Relaxed structures from a DFT study of an O vacancy in amorphous In-Ga-Zn oxide (In:Ga:Zn = 1:4:1)

They can include metastable forms and reference structures, such as a clean host or a free molecule. Learned potentials proposed many of the starting structures, and made any amorphous part.

A periodic cell (Ga48In12O101Zn12, charge +2), relaxed in r2SCAN:
173
Lattice="12.8856 0 0 0 12.8856 0 0 0 12.8856" pbc="T T T"
In 11.854 8.244 0.019
In 1.724 3.346 0.139
O 9.683 4.396 0.203
Ga 1.929 7.842 0.247
O 12.187 3.091 0.308
O 7.337 3.35 0.328
O 3.836 4.053 0.379
O 4.572 12.122 0.354
Ga 6.336 0.163 0.524
Ga 9.006 2.555 0.682
O 5.771 8.453 0.652
O 8.34 0.767 0.869
Ga 1.758 10.776 0.908
O 3.611 6.722 0.956
O 2.832 9.255 1.046
Ga 11.402 11.69 1.013
O 5.351 1.654 1.077
O 12.76 10.398 1.236
O 12.344 0.384 1.255
Ga 10.271 6.012 1.31
O 8.167 9.034 1.326
O 0.57 7.494 1.435
Ga 7.307 7.329 1.588
Zn 6.394 10.074 1.616
O 1.491 4.592 1.838
In 3.778 0.564 1.93
O 10.824 7.967 1.868
Ga 4.349 8.192 1.868
O 9.873 11.316 1.934
O 6.809 11.855 1.899
Zn 3.453 5.132 2.013
O 2.088 12.183 2.022
O 2.154 1.957 2.066
Ga 11.637 3.261 2.113
O 10.014 2.441 2.244
O 11.516 5.077 2.342
O 8.684 6.124 2.334
Ga 8.507 12.483 2.288
Ga 0.786 0.651 2.518
O 5.874 6.864 2.716
Zn 9.665 9.458 2.693
Zn 0.342 5.971 2.763
In 12.627 9.005 2.909
O 4.999 9.552 2.908
O 12.837 2.391 3.291
Ga 1.598 3.395 3.295
O 6.285 3.653 3.654
O 3.462 4.051 3.668
O 3.015 6.956 3.924
O 8.349 0.3 3.981
O 4.449 1.168 3.986
Zn 9.743 1.721 4.003
Ga 9.15 6.731 4
O 8.592 8.428 3.972
O 1.429 9.779 4.024
O 11.181 10.001 4.005
O 0.212 7.398 4.205
O 0.785 0.113 4.332
Ga 4.795 2.93 4.331
O 1.128 4.782 4.502
Ga 6.008 6.722 4.507
Ga 7.572 3.977 4.805
Ga 1.998 8.193 4.839
In 4.867 10.045 4.84
O 3.443 11.589 4.764
Ga 1.604 11.43 4.874
O 11.032 0.751 4.984
Ga 2.979 5.411 4.972
O 10.573 6.178 4.961
O 9.258 3.339 5.057
O 7.7 5.908 5.072
Ga 12.716 1.515 5.335
Ga 4.505 0.015 5.426
O 6.178 8.362 5.477
O 6.031 11.79 5.486
Ga 7.829 12.217 5.451
O 4.83 5.811 5.663
Ga 12.117 7.203 5.733
Zn 8.042 9.005 5.716
Ga 10.768 10.305 5.723
O 8.874 10.725 5.735
O 11.896 3.272 5.814
Ga 10.586 4.532 5.847
O 1.49 2.466 5.926
O 3.562 8.862 5.964
O 4.314 3.201 6.169
Ga 0.6 4.193 6.302
O 6.988 3.578 6.532
O 11.279 8.644 6.528
O 1.196 7.896 6.596
O 1.269 11.146 6.667
O 2.314 5.099 6.751
O 12.272 5.709 6.802
In 10.479 0.304 6.903
O 8.368 0.421 6.932
O 3.813 0.662 7.027
Ga 2.927 2.309 7.037
Ga 5.439 4.476 7.029
Ga 8.165 6.086 7.047
O 8.709 7.81 7.115
Zn 8.602 2.854 7.225
In 5.148 7.776 7.22
O 11.229 11.324 7.161
O 12.483 0.931 7.293
O 9.433 4.804 7.355
In 2.338 9.63 7.529
O 6.437 6.106 7.707
Ga 1.944 6.608 7.713
Ga 10.315 8.202 8.018
O 4.047 10.905 7.991
Zn 0.093 11.89 8.063
O 10.123 2.159 8.293
O 0.088 3.809 8.266
O 3.488 7.386 8.349
Ga 12.016 2.297 8.463
O 6.311 9.154 8.49
Ga 3.396 12.532 8.538
Ga 12.086 5.409 8.736
Ga 8.055 0.047 8.757
O 5.186 4.233 8.842
O 2.737 2.394 8.953
O 6.396 12.231 9.012
O 10.97 6.866 9.066
O 9.535 9.504 9.054
O 1.681 12.69 9.116
O 0.873 6.257 9.172
Ga 5.461 10.659 9.157
Ga 7.876 8.768 9.438
O 7.532 1.714 9.452
O 2.122 9.412 9.549
O 8.056 6.988 9.735
O 12.509 10.884 9.797
Ga 4.04 3.328 9.925
In 6.372 5.701 9.919
O 9.382 12.411 9.876
Ga 1.487 1.353 10.084
O 12.493 1.552 10.082
In 9.258 2.854 10.153
Zn 9.652 6.009 10.225
Zn 3.447 8.181 10.184
O 4.193 12.876 10.231
O 10.994 4.424 10.253
Ga 5.978 0.836 10.361
In 10.564 10.779 10.427
O 8.19 4.583 10.588
Ga 1.646 5.654 10.689
Ga 1.01 10.19 10.748
O 3.227 4.711 10.786
O 5.033 7.161 10.813
O 4.677 10.17 10.798
O 5.126 2.381 11.084
O 7.533 9.404 11.168
O 2.55 7.005 11.588
Ga 3.844 11.649 11.637
O 6.938 0.009 11.69
Zn 5.76 8.771 11.677
Zn 8.948 0.114 11.806
O 0.589 4.739 11.793
O 1.521 1.609 11.896
O 9.879 1.918 11.893
O 0.669 8.826 11.945
O 5.897 5.02 11.99
O 10.293 9.277 11.953
O 2.038 11.252 11.969
In 12.033 1.219 12.137
Ga 11.6 4.574 12.064
Ga 4.194 5.87 12.114
O 10.908 12.182 12.153
Ga 7.89 4.947 12.434
Ga 8.64 8.667 12.438
O 11.072 6.35 12.463
Ga 5.475 3.167 12.821
O 8.047 6.818 12.766

A periodic cell (Ga48In12O101Zn12, charge +2), relaxed in HSE06:
173
Lattice="12.8856 0 0 0 12.8856 0 0 0 12.8856" pbc="T T T"
In 11.859 8.239 0.034
In 1.722 3.345 0.133
O 9.679 4.399 0.195
O 12.177 3.09 0.3
O 7.337 3.357 0.316
Ga 1.93 7.85 0.253
O 3.835 4.051 0.357
O 4.564 12.145 0.353
Ga 6.332 0.166 0.527
Ga 9.002 2.562 0.683
O 5.785 8.461 0.652
O 8.342 0.774 0.875
Ga 1.766 10.784 0.909
O 3.626 6.726 0.953
O 2.837 9.26 1.045
Ga 11.415 11.696 1.02
O 5.348 1.66 1.065
O 12.355 0.389 1.254
Ga 10.288 5.993 1.319
O 8.177 9.023 1.325
O 12.777 10.412 1.255
O 0.586 7.509 1.45
Ga 7.319 7.324 1.587
Zn 6.416 10.065 1.639
O 1.497 4.59 1.821
Ga 4.359 8.205 1.845
In 3.775 0.584 1.916
O 10.849 7.978 1.877
O 9.883 11.326 1.935
O 6.823 11.854 1.882
Zn 3.46 5.121 1.994
O 2.1 12.196 2.014
O 2.155 1.96 2.061
Ga 11.641 3.253 2.107
O 10.012 2.451 2.243
O 8.704 6.132 2.33
Ga 8.512 12.484 2.283
O 11.523 5.063 2.356
Ga 0.794 0.653 2.521
O 5.895 6.865 2.717
Zn 9.683 9.455 2.692
Zn 0.343 5.976 2.763
In 12.637 9.014 2.916
O 5.009 9.537 2.918
O 12.847 2.393 3.28
Ga 1.598 3.402 3.276
O 6.291 3.612 3.67
O 3.461 4.051 3.661
O 8.358 0.282 3.983
O 4.439 1.166 3.983
Zn 9.727 1.729 4.003
Ga 9.144 6.728 3.998
O 3.006 6.968 3.956
O 8.604 8.424 3.973
O 1.424 9.783 4.045
O 11.195 10.004 4.008
O 0.205 7.408 4.216
O 0.785 0.117 4.334
Ga 4.783 2.927 4.334
O 1.134 4.773 4.49
Ga 5.997 6.73 4.506
Ga 7.558 3.979 4.821
In 4.852 10.046 4.835
O 3.438 11.586 4.777
Ga 1.989 8.2 4.861
Ga 1.599 11.435 4.888
O 11.034 0.777 4.983
Ga 2.974 5.41 4.965
O 10.561 6.171 4.963
O 9.239 3.337 5.074
O 7.692 5.908 5.065
Ga 12.716 1.526 5.336
Ga 4.501 0.014 5.42
O 6.165 8.361 5.477
O 6.026 11.79 5.472
Ga 7.827 12.207 5.453
O 4.831 5.794 5.642
Ga 12.092 7.199 5.721
Zn 8.036 8.995 5.709
Ga 10.761 10.301 5.718
O 8.87 10.716 5.724
O 11.894 3.289 5.795
Ga 10.573 4.53 5.844
O 1.476 2.467 5.95
O 3.573 8.881 5.986
O 4.307 3.198 6.172
Ga 0.595 4.199 6.291
O 6.981 3.599 6.548
O 11.265 8.638 6.521
O 1.211 7.919 6.613
O 2.302 5.112 6.737
O 1.273 11.148 6.679
O 12.284 5.721 6.794
In 10.48 0.307 6.882
O 8.382 0.384 6.946
O 3.807 0.66 7.022
Ga 2.924 2.306 7.04
Ga 5.424 4.487 7.022
Ga 8.14 6.09 7.034
O 8.701 7.806 7.116
O 11.224 11.334 7.139
Zn 8.6 2.877 7.237
In 5.151 7.8 7.228
O 12.458 0.94 7.3
O 9.419 4.821 7.347
In 2.341 9.643 7.536
O 6.417 6.121 7.695
Ga 1.948 6.616 7.707
Ga 10.308 8.198 8.011
O 4.039 10.912 8.018
Zn 0.086 11.892 8.065
O 10.109 2.165 8.309
O 0.062 3.81 8.253
O 3.5 7.374 8.341
Ga 11.999 2.299 8.476
O 6.309 9.162 8.5
Ga 3.395 12.544 8.544
Ga 12.101 5.417 8.723
Ga 8.065 0.035 8.771
O 5.182 4.247 8.835
O 2.742 2.4 8.955
O 10.966 6.853 9.042
O 6.402 12.23 9.024
O 9.543 9.48 9.071
O 1.682 12.711 9.114
O 0.887 6.245 9.169
Ga 5.459 10.666 9.168
Ga 7.876 8.757 9.437
O 7.544 1.699 9.461
O 2.115 9.4 9.546
O 8.029 6.972 9.716
O 12.506 10.877 9.809
Ga 4.045 3.336 9.919
In 6.352 5.701 9.915
O 9.37 12.374 9.9
Ga 1.483 1.364 10.086
O 12.494 1.566 10.093
Zn 9.619 5.956 10.125
In 9.248 2.839 10.17
Zn 3.431 8.156 10.177
O 4.199 12.876 10.232
O 10.987 4.423 10.254
Ga 5.984 0.831 10.364
In 10.569 10.764 10.441
O 8.178 4.566 10.575
Ga 1.648 5.645 10.691
O 3.237 4.723 10.772
O 5.023 7.157 10.819
Ga 1.012 10.18 10.752
O 4.688 10.18 10.807
O 5.133 2.385 11.068
O 7.544 9.376 11.169
O 2.535 6.995 11.601
Ga 3.849 11.653 11.639
O 6.936 0.019 11.7
Zn 5.762 8.768 11.674
Zn 8.95 0.108 11.817
O 0.593 4.706 11.77
O 1.517 1.62 11.893
O 9.877 1.915 11.897
O 5.897 5.02 11.977
O 0.663 8.832 11.961
O 10.302 9.264 11.96
O 2.047 11.241 11.967
In 12.031 1.22 12.142
Ga 11.602 4.573 12.056
Ga 4.193 5.867 12.111
O 10.928 12.183 12.159
Ga 7.896 4.947 12.421
Ga 8.648 8.654 12.44
O 11.126 6.334 12.518
Ga 5.48 3.168 12.804
O 8.048 6.811 12.766

A periodic cell (Ga48In12O101Zn12, charge +2), relaxed in r2SCAN:
173
Lattice="12.8856 0 0 0 12.8856 0 0 0 12.8856" pbc="T T T"
In 1.807 3.381 0.11
O 9.848 4.476 0.115
In 12.013 8.396 0.088
O 12.308 3.048 0.275
O 7.472 3.428 0.293
Ga 2.102 8.087 0.302
O 3.913 4.198 0.434
O 4.603 12.064 0.413
Ga 6.469 0.246 0.546
Ga 9.073 2.555 0.61
O 2.95 9.623 0.8
Ga 1.671 10.93 0.799
O 8.349 0.764 0.91
O 5.389 1.703 0.999
O 5.907 8.551 0.961
Ga 11.371 11.731 0.996
O 3.661 6.859 1.061
O 12.347 0.409 1.179
O 8.466 8.996 1.207
Ga 10.353 6.103 1.267
O 12.731 10.462 1.251
O 0.755 7.696 1.511
Zn 5.365 10.49 1.509
In 3.735 0.695 1.802
O 1.458 4.666 1.821
O 6.759 11.801 1.838
O 2.094 2.058 1.892
O 10.97 7.957 1.873
O 9.912 11.29 1.954
O 2.06 12.291 1.969
Ga 11.682 3.311 2.069
Zn 3.345 5.229 2.055
Ga 7.453 7.766 2.106
O 10.096 2.43 2.165
O 8.697 6.19 2.198
Ga 4.569 7.943 2.245
O 11.562 5.121 2.301
Ga 8.469 12.353 2.256
Ga 0.758 0.723 2.491
Zn 0.356 6.085 2.748
Zn 9.769 9.413 2.693
O 5.97 6.845 2.916
In 12.699 9.102 2.973
O 4.62 9.561 3.032
O 12.849 2.415 3.261
Ga 1.56 3.468 3.282
O 3.419 4.089 3.687
O 4.269 1.271 3.773
O 8.476 8.254 3.793
O 8.492 0.168 3.946
Zn 9.846 1.617 3.906
O 2.966 6.932 3.89
O 6.167 4.01 3.984
Ga 9.1 6.504 4.004
O 11.157 9.938 4.044
O 1.422 9.866 4.139
O 0.178 7.44 4.249
O 0.825 0.159 4.315
Ga 4.724 2.918 4.396
Ga 6.058 5.868 4.432
O 1.073 4.819 4.516
Ga 1.796 11.55 4.819
O 3.61 11.719 4.775
O 9.17 3.209 4.913
Ga 1.999 8.218 4.859
Ga 2.897 5.425 5.014
O 10.532 6.013 5.01
In 4.913 10.067 4.986
O 11.08 0.776 5.069
Ga 7.399 3.216 5.128
Ga 4.836 0.2 5.205
O 7.758 5.836 5.171
Ga 12.752 1.526 5.399
O 6.277 1.673 5.446
O 6.145 11.765 5.387
Ga 7.936 12.105 5.421
O 6.164 8.529 5.622
Ga 11.998 7.157 5.721
Zn 8.02 8.799 5.68
O 8.868 10.532 5.69
O 11.862 3.294 5.817
O 4.767 5.857 5.779
Ga 10.732 10.29 5.764
O 1.455 2.513 5.91
Ga 10.366 4.302 5.864
O 3.49 8.835 5.92
O 4.215 3.308 6.188
Ga 0.521 4.239 6.341
O 11.105 8.575 6.531
O 1.142 7.97 6.629
O 1.598 11.37 6.745
O 3.876 0.714 6.836
O 2.254 5.137 6.78
O 6.994 3.815 6.865
O 12.381 5.827 6.913
O 8.388 0.21 6.978
In 10.481 0.466 7.016
Ga 2.901 2.325 7.014
Ga 8.018 5.803 7.075
O 11.251 11.408 7.1
Ga 5.256 4.558 7.159
O 8.539 7.591 7.209
In 5.136 7.759 7.206
Zn 6.531 1.876 7.333
O 12.594 0.929 7.389
O 9.516 4.763 7.505
In 2.351 9.492 7.555
Ga 1.831 6.628 7.741
O 4.091 10.832 7.845
Ga 3 12.291 7.769
O 6.349 6.09 7.946
Ga 10.101 8.123 8.012
Zn 0.064 11.892 8.04
O 0.06 3.846 8.305
O 3.407 7.413 8.356
O 10.372 2.053 8.508
Ga 12.224 2.236 8.667
Ga 7.991 12.62 8.747
Ga 12.082 5.491 8.786
O 5.927 8.899 8.816
O 2.679 2.367 8.851
O 4.976 4.017 8.89
O 6.876 1.212 9.032
O 9.412 9.51 9.021
O 6.932 11.189 9.002
O 1.809 12.572 9.119
O 10.908 6.962 9.153
O 0.843 6.34 9.274
Ga 7.605 9.46 9.343
Ga 5.162 10.684 9.317
In 9.426 3.609 9.391
O 2.201 9.515 9.579
O 12.503 10.927 9.736
O 9.414 12.428 9.841
In 6.043 5.486 9.984
Ga 1.734 1.218 10.089
Ga 3.755 3.214 10.158
Zn 3.536 8.212 10.22
O 4.506 12.48 10.194
O 12.791 1.531 10.316
O 11.087 4.618 10.285
O 8.01 4.684 10.351
In 10.57 10.766 10.377
Ga 5.801 0.886 10.51
Ga 1.055 10.347 10.695
O 3.339 4.896 10.779
Ga 1.705 5.767 10.756
Zn 10.191 6.63 10.872
O 5.072 7.138 10.964
O 4.571 9.978 11.001
O 5.221 2.513 11.126
O 7.52 9.325 11.192
O 2.537 2.121 11.46
O 6.968 0.094 11.663
Zn 8.932 0.262 11.652
O 2.575 7.103 11.691
Ga 3.825 11.543 11.699
O 9.824 2.016 11.813
O 0.682 4.698 11.757
O 10.433 9.146 11.763
Zn 5.828 8.689 11.909
O 1.953 11.582 11.885
O 0.766 9.052 11.975
In 11.753 1.238 12.119
Ga 11.707 4.556 12.092
O 6.009 5.102 12.128
O 8.643 6.782 12.054
O 10.84 12.148 12.131
Ga 8.048 4.974 12.26
Ga 4.222 5.929 12.25
Ga 8.747 8.65 12.352
O 11.401 6.414 12.494
Ga 5.582 3.287 12.854

A periodic cell (Ga48In12O101Zn12, charge +2), relaxed in HSE06:
173
Lattice="12.8856 0 0 0 12.8856 0 0 0 12.8856" pbc="T T T"
In 1.811 3.39 0.105
O 9.853 4.481 0.107
In 12.012 8.388 0.093
O 12.312 3.046 0.268
O 7.479 3.432 0.285
Ga 2.096 8.085 0.304
O 3.925 4.2 0.424
O 4.599 12.064 0.425
Ga 6.478 0.258 0.562
Ga 9.071 2.551 0.625
O 2.938 9.614 0.814
Ga 1.676 10.931 0.809
O 8.339 0.776 0.943
O 5.383 1.703 0.987
O 5.925 8.554 0.954
Ga 11.38 11.727 1
O 3.675 6.856 1.059
O 12.35 0.406 1.184
O 8.478 8.97 1.196
Ga 10.363 6.096 1.266
O 12.741 10.463 1.261
O 0.754 7.7 1.517
Zn 5.383 10.498 1.517
In 3.736 0.707 1.798
O 1.473 4.668 1.812
O 6.771 11.805 1.837
O 2.1 2.063 1.883
O 10.979 7.95 1.866
O 9.914 11.292 1.949
Zn 3.361 5.22 2.046
O 2.066 12.308 1.957
Ga 11.689 3.307 2.058
Ga 7.465 7.756 2.104
O 10.099 2.446 2.173
O 8.708 6.187 2.195
Ga 4.593 7.952 2.214
O 11.575 5.115 2.287
Ga 8.475 12.352 2.264
Ga 0.764 0.728 2.49
Zn 9.778 9.406 2.681
Zn 0.361 6.088 2.751
O 5.975 6.845 2.915
In 12.709 9.102 2.978
O 4.641 9.552 3.029
O 12.86 2.418 3.245
Ga 1.561 3.474 3.265
O 3.416 4.088 3.691
O 4.283 1.269 3.767
O 8.474 8.243 3.783
Zn 9.835 1.623 3.91
O 2.944 6.933 3.922
O 8.5 0.155 3.956
O 6.159 3.998 3.993
Ga 9.089 6.497 3.998
O 11.165 9.929 4.036
O 1.415 9.869 4.154
O 0.828 0.163 4.317
O 0.169 7.447 4.258
Ga 4.711 2.916 4.404
Ga 6.047 5.853 4.422
O 1.071 4.805 4.51
Ga 1.791 11.552 4.832
O 3.605 11.72 4.784
O 9.147 3.207 4.917
Ga 1.996 8.227 4.879
Ga 2.881 5.423 5.012
O 10.52 6.007 4.999
In 4.904 10.069 4.975
O 11.082 0.797 5.075
Ga 7.38 3.203 5.143
Ga 4.832 0.198 5.207
O 7.746 5.839 5.162
Ga 12.752 1.53 5.405
O 6.14 11.764 5.375
Ga 7.93 12.098 5.427
O 6.269 1.665 5.463
O 6.156 8.56 5.644
Ga 11.977 7.15 5.71
Zn 8.013 8.803 5.664
O 8.872 10.529 5.671
O 11.855 3.304 5.804
Ga 10.355 4.298 5.844
O 4.769 5.853 5.775
Ga 10.732 10.286 5.752
O 1.44 2.513 5.936
O 3.493 8.857 5.93
O 4.214 3.305 6.196
Ga 0.511 4.242 6.337
O 11.103 8.573 6.524
O 1.162 7.981 6.644
O 3.86 0.715 6.833
O 2.243 5.143 6.771
O 1.6 11.369 6.757
O 6.974 3.813 6.869
O 12.385 5.835 6.904
O 8.407 0.177 6.987
In 10.482 0.463 7.005
Ga 2.895 2.329 7.018
Ga 8.009 5.827 7.056
O 11.255 11.414 7.072
Ga 5.249 4.573 7.155
O 8.549 7.599 7.194
In 5.145 7.776 7.215
O 12.57 0.931 7.4
Zn 6.486 1.896 7.355
O 9.496 4.773 7.473
In 2.36 9.499 7.561
Ga 1.845 6.633 7.739
Ga 2.992 12.296 7.776
O 6.355 6.1 7.943
O 4.079 10.842 7.876
Ga 10.102 8.13 8.008
Zn 0.057 11.888 8.044
O 0.027 3.845 8.295
O 3.422 7.412 8.348
O 10.35 2.061 8.508
Ga 12.199 2.237 8.673
Ga 12.096 5.503 8.776
O 5.938 8.909 8.819
Ga 7.993 12.617 8.751
O 2.684 2.381 8.852
O 4.967 4.046 8.891
O 6.857 1.187 9.029
O 9.416 9.502 9.034
O 6.933 11.191 9.02
O 10.905 6.956 9.135
O 1.807 12.6 9.12
In 9.437 3.658 9.336
O 0.859 6.326 9.269
Ga 5.165 10.688 9.33
Ga 7.61 9.472 9.356
O 2.184 9.497 9.574
O 12.502 10.918 9.745
O 9.404 12.404 9.856
In 6.054 5.487 9.977
Ga 1.722 1.246 10.082
Ga 3.754 3.224 10.159
Zn 3.537 8.205 10.217
O 4.518 12.466 10.221
O 12.78 1.543 10.322
O 11.085 4.627 10.279
O 8.009 4.665 10.333
In 10.577 10.762 10.389
Ga 5.803 0.877 10.521
Ga 1.052 10.327 10.701
O 3.327 4.895 10.788
Ga 1.7 5.771 10.768
Zn 10.213 6.627 10.869
O 5.076 7.121 10.96
O 4.567 9.969 11.003
O 5.211 2.505 11.118
O 7.528 9.314 11.196
O 2.521 2.139 11.455
O 6.976 0.115 11.682
Zn 8.94 0.265 11.652
O 2.577 7.101 11.698
Ga 3.828 11.53 11.714
O 0.678 4.704 11.765
O 10.441 9.142 11.765
O 9.843 1.991 11.863
Zn 5.833 8.677 11.896
O 1.959 11.551 11.89
O 8.642 6.772 12.023
O 0.755 9.035 11.98
In 11.762 1.23 12.131
Ga 11.703 4.551 12.09
O 6.015 5.09 12.106
O 10.864 12.139 12.135
Ga 8.061 4.962 12.239
Ga 4.227 5.919 12.242
Ga 8.757 8.633 12.344
O 11.404 6.413 12.494
Ga 5.589 3.285 12.84

A periodic cell (Ga48In12O101Zn12), relaxed in r2SCAN:
173
Lattice="12.8856 0 0 0 12.8856 0 0 0 12.8856" pbc="T T T"
Ga 5.546 3.292 0.043
In 11.893 8.338 0.017
In 1.848 3.473 0.107
O 9.781 4.436 0.12
O 12.256 3.066 0.205
Ga 1.956 7.959 0.237
O 4.55 12.227 0.228
Ga 6.323 0.19 0.428
O 7.401 3.468 0.481
O 3.946 4.183 0.503
Ga 9.033 2.581 0.604
O 5.835 8.422 0.614
O 8.387 0.777 0.721
Ga 1.78 10.864 0.828
Ga 11.399 11.683 0.918
O 3.588 6.799 0.986
O 2.877 9.37 0.99
O 12.343 0.381 1.143
O 5.424 1.694 1.057
O 12.78 10.429 1.183
Ga 10.239 6.1 1.257
O 0.601 7.593 1.425
O 8.187 9.014 1.398
Zn 6.451 10.056 1.604
Ga 7.376 7.278 1.662
O 6.859 11.855 1.729
In 3.735 0.68 1.805
O 1.537 4.662 1.849
O 10.818 7.953 1.79
Ga 4.408 8.234 1.824
O 9.888 11.251 1.823
O 2.07 2.022 1.851
Ga 11.682 3.288 2.031
O 2.064 12.252 1.965
O 10.092 2.39 2.14
O 11.583 5.12 2.139
Zn 3.493 5.228 2.146
Ga 8.558 12.469 2.134
O 8.718 6.047 2.387
Ga 0.748 0.701 2.479
Zn 0.377 6.004 2.746
O 5.911 6.862 2.742
Zn 9.721 9.411 2.741
In 12.724 9.084 2.918
O 5.024 9.59 2.85
O 12.845 2.409 3.215
Ga 1.631 3.409 3.266
O 3.468 3.988 3.711
O 4.134 1.219 3.799
O 8.498 0.189 3.856
O 6.151 4.034 3.918
O 2.983 6.855 3.938
O 11.244 10.074 3.944
Zn 9.812 1.677 3.966
O 8.779 8.283 4.028
O 1.513 9.797 4.041
Ga 9.185 6.543 4.095
O 0.19 7.411 4.175
O 0.764 0.109 4.306
Ga 4.898 2.793 4.436
O 1.108 4.743 4.515
Ga 6.055 6.49 4.522
Ga 2.037 8.166 4.841
In 4.924 10 4.815
O 3.578 11.628 4.764
O 9.234 3.323 4.888
Ga 1.753 11.496 4.861
Ga 7.528 3.845 5.027
Ga 2.993 5.313 5.03
O 10.629 5.96 5.021
Ga 4.767 0.117 5.247
O 10.986 0.77 5.159
O 7.763 5.825 5.211
O 6.138 11.617 5.329
Ga 7.894 12.126 5.322
O 6.105 1.477 5.398
O 6.216 8.246 5.421
Ga 12.717 1.438 5.471
O 8.899 10.593 5.615
Ga 12.066 7.111 5.674
Zn 8.064 8.859 5.719
Ga 10.773 10.322 5.675
O 4.807 5.862 5.791
O 11.906 3.236 5.866
Ga 10.444 4.289 5.944
O 3.608 8.83 5.898
O 1.458 2.428 5.969
O 4.228 3.31 6.209
Ga 0.595 4.181 6.321
O 11.226 8.6 6.412
O 1.228 7.978 6.58
O 1.416 11.202 6.674
O 7.032 3.711 6.821
O 2.295 5.112 6.784
O 3.84 0.613 6.93
O 12.479 5.796 6.87
O 8.257 0.105 6.982
Ga 2.955 2.251 7.005
In 10.367 0.346 7.112
Zn 6.833 1.76 7.123
O 11.214 11.337 7.127
Ga 5.348 4.502 7.158
Ga 8.188 5.91 7.199
In 5.157 7.706 7.172
O 8.681 7.691 7.204
O 12.543 0.85 7.392
O 9.599 4.787 7.543
In 2.447 9.609 7.494
Ga 1.876 6.635 7.692
O 6.446 6.087 7.844
Ga 10.324 8.19 7.949
O 4.222 10.847 7.951
Zn 0.118 11.837 8.011
O 0.079 3.811 8.316
O 3.441 7.465 8.306
Ga 3.441 12.449 8.382
O 10.357 2.001 8.502
O 6.307 8.949 8.543
Ga 12.204 2.208 8.597
Ga 12.101 5.453 8.725
Ga 7.623 12.285 8.741
O 2.756 2.396 8.866
O 6.903 1.188 8.953
O 5.012 4.232 8.955
O 9.515 9.456 9.018
O 11.105 7.006 9.075
Ga 5.727 10.664 9.053
O 0.893 6.29 9.214
O 1.788 12.609 9.156
Ga 7.906 8.598 9.427
O 2.167 9.52 9.524
In 9.456 3.24 9.815
O 12.463 10.935 9.771
O 9.17 12.31 9.777
O 8.202 6.857 9.907
In 6.348 5.624 9.963
Ga 1.717 1.306 10.088
Ga 3.817 3.325 10.123
Zn 3.521 8.269 10.13
O 4.317 12.853 10.078
O 12.76 1.571 10.286
O 11.057 4.605 10.277
Ga 5.815 1.056 10.413
In 10.492 10.779 10.359
O 7.978 4.34 10.596
Zn 9.973 6.445 10.557
O 4.771 10.19 10.709
Ga 1.016 10.281 10.682
Ga 1.663 5.82 10.759
O 5.063 7.172 10.806
O 3.226 4.863 10.919
O 5.212 2.597 11.16
O 7.59 9.344 11.157
O 2.473 2.177 11.487
Ga 3.903 11.642 11.511
O 6.871 0.1 11.556
Zn 8.86 0.242 11.579
O 2.6 7.186 11.585
Zn 5.793 8.79 11.638
O 9.778 2.042 11.677
O 0.618 4.941 11.923
O 0.679 8.936 11.91
O 10.297 9.311 11.939
O 2.066 11.36 11.891
In 11.751 1.254 12.097
Ga 11.654 4.639 12.097
O 5.977 5.151 12.118
O 10.825 12.203 12.071
Ga 4.247 5.971 12.18
O 11.05 6.471 12.315
Ga 7.946 4.961 12.388
Ga 8.66 8.694 12.493
O 8.231 6.809 12.859
